Relaxed structures: Zn on Ga2AsSb(001)

The contact is strained to fit the semiconductor's face, in one or more orientations, and the learned potential PET-MAD chose the terminations. DFT then relaxed each cell, with the semiconductor's middle held.

A periodic cell with two interfaces (As20Ga40Sb25Zn91), relaxed in r2SCAN:
176
Lattice="4.1757 8.3514 0 -8.3514 4.1757 0 -5.0076 0.4903 42.0335" pbc="T T T"
Ga -2.088 2.088 0
Ga -6.264 6.264 0
Ga -2.088 6.264 0
Ga 2.088 6.264 0
Ga -2.088 10.439 0
Sb -4.176 2.088 1.579
Sb 0 2.088 1.579
Sb -4.176 6.264 1.579
Sb 0 6.264 1.579
Sb -4.176 10.439 1.579
Ga -8.351 4.176 3.158
Ga -4.176 4.176 3.158
Ga 0 4.176 3.158
Ga -4.176 8.351 3.158
Ga 0 8.351 3.158
As -6.264 4.176 4.531
As -2.088 4.176 4.531
As -6.264 8.351 4.531
As -2.088 8.351 4.531
As 2.088 8.351 4.531
Ga -2.09 2.09 5.901
Ga -6.271 6.267 5.908
Ga -2.088 6.265 5.904
Ga 2.099 6.262 5.907
Ga -2.075 10.439 5.902
Sb -4.169 2.096 7.489
Sb -0.014 2.058 7.487
Sb -4.181 6.251 7.478
Sb 0.007 6.294 7.474
Sb -4.154 10.483 7.481
Ga -0.068 4.18 8.998
Ga -4.099 8.37 9
Ga -8.344 4.181 9.132
Ga -4.265 4.176 9.081
Ga 0.103 8.37 9.08
As -6.261 8.372 10.245
As -2.169 4.171 10.385
As -1.992 8.383 10.381
As -6.301 4.19 10.561
As 2.14 8.357 10.562
Ga -2.082 6.28 11.702
Ga -6.265 6.415 11.753
Ga -6.257 10.319 11.78
Ga -2.094 2.166 11.904
Ga -2.07 10.381 11.911
Sb -0.046 5.753 13.317
Sb -4.131 6.818 13.28
Sb -8.305 7.025 13.34
Sb -4.207 9.717 13.365
Sb -4.167 2.094 13.519
Zn -3.942 3.514 15.792
Zn -3.435 6.014 15.803
Zn -0.81 6.718 15.852
Zn -0.282 9.213 15.911
Zn -7.822 6.77 15.965
Zn -4.679 10.146 15.986
Zn -1.935 1.787 16.427
Zn -8.33 4.284 16.542
Zn -1.522 4.304 16.454
Zn -5.849 5.136 16.532
Zn 1.689 7.611 16.496
Zn -2.719 8.423 16.521
Zn -7.224 9.279 16.456
Zn -6.347 2.599 16.616
Zn -5.302 7.645 16.551
Zn -3.615 2.133 18.38
Zn -0.46 5.503 18.614
Zn -4.869 6.29 18.901
Zn -4.335 8.803 18.909
Zn -1.01 2.977 18.965
Zn -9.956 4.648 19.026
Zn -7.421 5.479 18.983
Zn -1.844 9.623 19.031
Zn -6.312 10.471 19.047
Zn -3.805 11.31 18.989
Zn -5.439 3.788 19.081
Zn -2.949 4.592 19.084
Zn -2.37 7.113 19.127
Zn -6.86 7.972 19.066
Zn 0.097 7.98 19.125
Zn -2.058 1.895 21.392
Zn -8.446 4.404 21.428
Zn -1.486 4.389 21.428
Zn -5.942 5.237 21.417
Zn -3.441 6.075 21.438
Zn -7.896 6.915 21.449
Zn -7.342 9.417 21.42
Zn -0.371 9.421 21.436
Zn -4.826 10.241 21.393
Zn -6.497 2.74 21.476
Zn -3.985 3.559 21.489
Zn -0.933 6.893 21.531
Zn -5.374 7.742 21.463
Zn -2.873 8.586 21.461
Zn -6.773 11.928 21.486
Zn -9.916 4.642 23.817
Zn -2.96 4.651 23.787
Zn -7.405 5.482 23.792
Zn -0.447 5.479 23.844
Zn -4.344 8.831 23.836
Zn -1.839 9.648 23.835
Zn -3.524 2.156 23.88
Zn -7.948 2.972 23.87
Zn -5.462 3.797 23.938
Zn -4.892 6.312 23.907
Zn -9.36 7.151 23.909
Zn -6.845 7.984 23.859
Zn 0.111 7.983 23.898
Zn -6.281 10.491 23.891
Zn -2.389 7.134 23.96
Zn -8.412 4.421 26.176
Zn -1.521 4.435 26.213
Zn -5.936 5.229 26.194
Zn -10.416 6.091 26.193
Zn -2.856 8.612 26.161
Zn -7.38 9.434 26.195
Zn -4.579 1.081 26.272
Zn -5.388 7.754 26.284
Zn -6.768 11.943 26.27
Zn -3.466 6.092 26.426
Zn -4.789 10.278 26.401
Zn -7.928 6.926 26.505
Zn -3.996 3.545 26.696
Zn -0.987 6.914 26.724
Zn -6.496 2.746 26.787
Zn -6.209 10.551 28.631
Zn -9.844 4.752 28.651
Zn -7.318 5.485 28.71
Zn -6.784 8.031 28.677
Zn -4.249 8.83 28.684
Zn -2.878 4.706 28.82
Zn 0.157 8.117 28.774
Zn -8.733 9.698 28.963
Zn -5.391 3.885 29.08
Zn -1.782 9.717 29.186
Zn -7.941 3.017 29.268
Zn -4.86 6.398 29.34
Zn -9.226 7.196 29.31
Zn -2.375 7.19 29.303
Zn -3.287 2.197 29.469
Zn -7.214 10.926 30.976
Sb -4.746 2.593 31.667
Sb -1.286 6.746 31.802
Sb -4.776 10.947 31.764
Sb -8.497 6.785 31.872
Sb -5.582 6.779 31.903
Ga -0.849 8.872 33.307
Ga -5.039 4.641 33.363
Ga -9.09 4.67 33.384
Ga -9.146 8.85 33.403
Ga -5.014 8.883 33.408
As -2.923 4.644 34.732
As -11.252 4.701 34.688
As -7.064 4.621 34.826
As -2.909 8.837 34.754
As -7.086 8.938 34.811
Ga -11.276 6.749 36.114
Ga -2.914 6.737 36.115
Ga -7.089 6.78 36.125
Ga -7.09 11.013 36.14
Ga -7.1 2.538 36.156
Sb -5.008 2.578 37.707
Sb -9.183 6.754 37.707
Sb -5.008 6.754 37.707
Sb -9.183 10.93 37.707
Sb -5.008 10.93 37.707
Ga -9.183 4.666 39.286
Ga -5.008 4.666 39.286
Ga -9.183 8.842 39.286
Ga -5.008 8.842 39.286
Ga -0.832 8.842 39.286
As -11.271 4.666 40.659
As -7.096 4.666 40.659
As -2.92 4.666 40.659
As -7.096 8.842 40.659
As -2.92 8.842 40.659

A periodic cell with two interfaces (As24Ga42Sb24Zn92), relaxed in r2SCAN:
182
Lattice="8.3514 4.1757 0 -8.3514 8.3514 0 -0.8517 2.8939 36.0581" pbc="T T T"
Ga -2.088 2.088 0
Ga 2.088 2.088 0
Ga -6.264 6.264 0
Ga -2.088 6.264 0
Ga 2.088 6.264 0
Ga -2.088 10.439 0
Sb 0 2.088 1.579
Sb -4.176 6.264 1.579
Sb 0 6.264 1.579
Sb 4.176 6.264 1.579
Sb -4.176 10.439 1.579
Sb 0 10.439 1.579
Ga 0 4.176 3.158
Ga 4.176 4.176 3.158
Ga -4.176 8.351 3.158
Ga 0 8.351 3.158
Ga 4.176 8.351 3.158
Ga 0 12.527 3.158
As -2.088 4.176 4.531
As 2.088 4.176 4.531
As 6.264 4.176 4.531
As -6.264 8.351 4.531
As -2.088 8.351 4.531
As 2.088 8.351 4.531
Ga 2.074 2.089 5.911
Ga -2.083 6.261 5.905
Ga 2.102 6.257 5.915
Ga 6.259 6.26 5.926
Ga -2.097 10.441 5.905
Ga 2.086 10.44 5.896
Sb -0.001 2.086 7.522
Sb -4.18 6.211 7.466
Sb 0.006 6.232 7.493
Sb 4.175 6.227 7.522
Sb 0 10.444 7.485
Sb -4.185 10.488 7.48
Ga -4.184 8.347 8.943
Ga 0.153 8.34 9.022
Ga 0.036 4.17 9.121
Ga 4.161 8.322 9.087
Ga -0.076 12.509 9.091
Ga 4.163 4.16 9.161
As -2.065 8.34 10.336
As -6.217 8.315 10.444
As -2.107 4.173 10.458
As 2.121 8.342 10.526
As 6.257 4.131 10.559
As 2.066 4.151 10.556
Zn -2.114 6.266 11.696
Zn 6.186 6.271 11.734
Zn 1.872 2.019 11.754
Zn 2.112 6.258 11.796
Zn -2.124 10.347 11.777
Zn 2.235 10.427 11.792
Zn -4.002 8.24 12.029
Zn -2.48 4.221 13.46
Zn 3.927 6.702 13.788
Zn -7.892 9.005 13.84
Zn -0.046 3.29 13.913
Zn -0.499 5.925 13.884
Zn 1.398 7.718 13.936
Zn -1.024 8.731 13.946
Zn 1.939 4.991 14.048
Zn -2.962 6.902 14.036
Zn 3.429 9.34 14.007
Zn -3.516 9.819 13.959
Zn 0.915 10.428 14.005
Zn -1.469 11.465 14.002
Zn 4.378 4.088 14.106
Zn -5.47 7.96 14.088
Zn 6.378 5.727 14.183
Zn -5.94 10.725 14.193
Zn -4.42 6.669 16.241
Zn -0.021 7.426 16.245
Zn -2.459 8.445 16.175
Zn 0.948 2.066 16.342
Zn -1.473 3.072 16.348
Zn -1.948 5.681 16.29
Zn 2.462 6.494 16.283
Zn 4.443 8.172 16.272
Zn 1.97 9.14 16.304
Zn -4.917 9.422 16.335
Zn -0.499 10.154 16.296
Zn -2.962 11.177 16.296
Zn 1.446 11.888 16.307
Zn 2.919 3.847 16.399
Zn 0.487 4.782 16.374
Zn 4.909 5.532 16.401
Zn -0.97 12.891 16.356
Zn -2.944 6.978 18.438
Zn 1.469 7.71 18.512
Zn -5.411 7.944 18.507
Zn -1 8.698 18.515
Zn -3.461 9.679 18.534
Zn -1.48 11.412 18.519
Zn -0.031 3.312 18.624
Zn 4.395 4.08 18.623
Zn -2.447 4.286 18.603
Zn -0.504 5.996 18.623
Zn 3.911 6.75 18.566
Zn -7.894 8.971 18.587
Zn 3.43 9.425 18.581
Zn 0.964 10.383 18.577
Zn -5.915 10.69 18.584
Zn 1.911 5.016 18.726
Zn 6.362 5.781 18.737
Zn -4.371 6.749 20.723
Zn 0.018 7.535 20.744
Zn -2.942 11.156 20.708
Zn 1.478 11.944 20.718
Zn 2.479 6.523 20.809
Zn 4.474 8.232 20.83
Zn -2.43 8.503 20.765
Zn -7.394 10.438 20.844
Zn 2.962 3.824 20.931
Zn -1.905 5.727 20.895
Zn 2.014 9.251 20.932
Zn -4.897 9.465 20.881
Zn -0.489 10.216 20.901
Zn -0.969 12.89 20.933
Zn -1.45 3.054 21.102
Zn 4.92 5.502 21.077
Zn 0.581 4.784 21.316
Zn -2.989 7.05 23.025
Zn 1.434 7.707 23.014
Zn -5.351 7.945 22.965
Zn -0.619 6.24 23.14
Zn -5.88 10.696 23.06
Zn 0.967 10.654 23.11
Zn -1.5 11.415 23.104
Zn 3.822 6.832 23.173
Zn 0.048 2.987 23.333
Zn -3.905 12.279 23.256
Zn -0.97 8.816 23.356
Zn 3.387 9.496 23.376
Zn 6.167 5.832 23.533
Zn -3.357 9.662 23.624
Zn -2.609 4.369 23.669
Zn 1.368 5.139 24.2
Zn -7.09 8.906 24.485
Sb -0.926 4.951 25.713
Sb 3.489 5.029 25.662
Sb -0.943 13.285 25.741
Sb -4.787 9.186 25.828
Sb -0.243 9.15 25.937
Sb 2.665 9.205 25.939
Ga -5.02 11.302 27.347
Ga -0.829 2.85 27.351
Ga -0.812 7.021 27.402
Ga -5.067 7.116 27.445
Ga 3.307 7.066 27.378
Ga -0.86 11.241 27.439
As 5.417 7.094 28.737
As -7.105 11.269 28.747
As 1.249 7.003 28.815
As -2.93 7.061 28.754
As -2.954 11.249 28.779
As 1.219 11.329 28.839
Ga -2.934 4.983 30.144
Ga -2.944 9.153 30.143
Ga 1.236 9.161 30.141
Ga -2.937 13.352 30.137
Ga 1.237 4.949 30.174
Ga -7.116 9.221 30.174
Sb -0.852 4.982 31.732
Sb 3.324 4.982 31.732
Sb -5.027 9.157 31.732
Sb -0.852 9.157 31.732
Sb 3.324 9.157 31.732
Sb -0.852 13.333 31.732
Ga -0.852 2.894 33.31
Ga -5.027 7.07 33.31
Ga -0.852 7.07 33.31
Ga 3.324 7.07 33.31
Ga -5.027 11.245 33.31
Ga -0.852 11.245 33.31
As -2.94 7.07 34.684
As 1.236 7.07 34.684
As 5.412 7.07 34.684
As -7.115 11.245 34.684
As -2.94 11.245 34.684
As 1.236 11.245 34.684
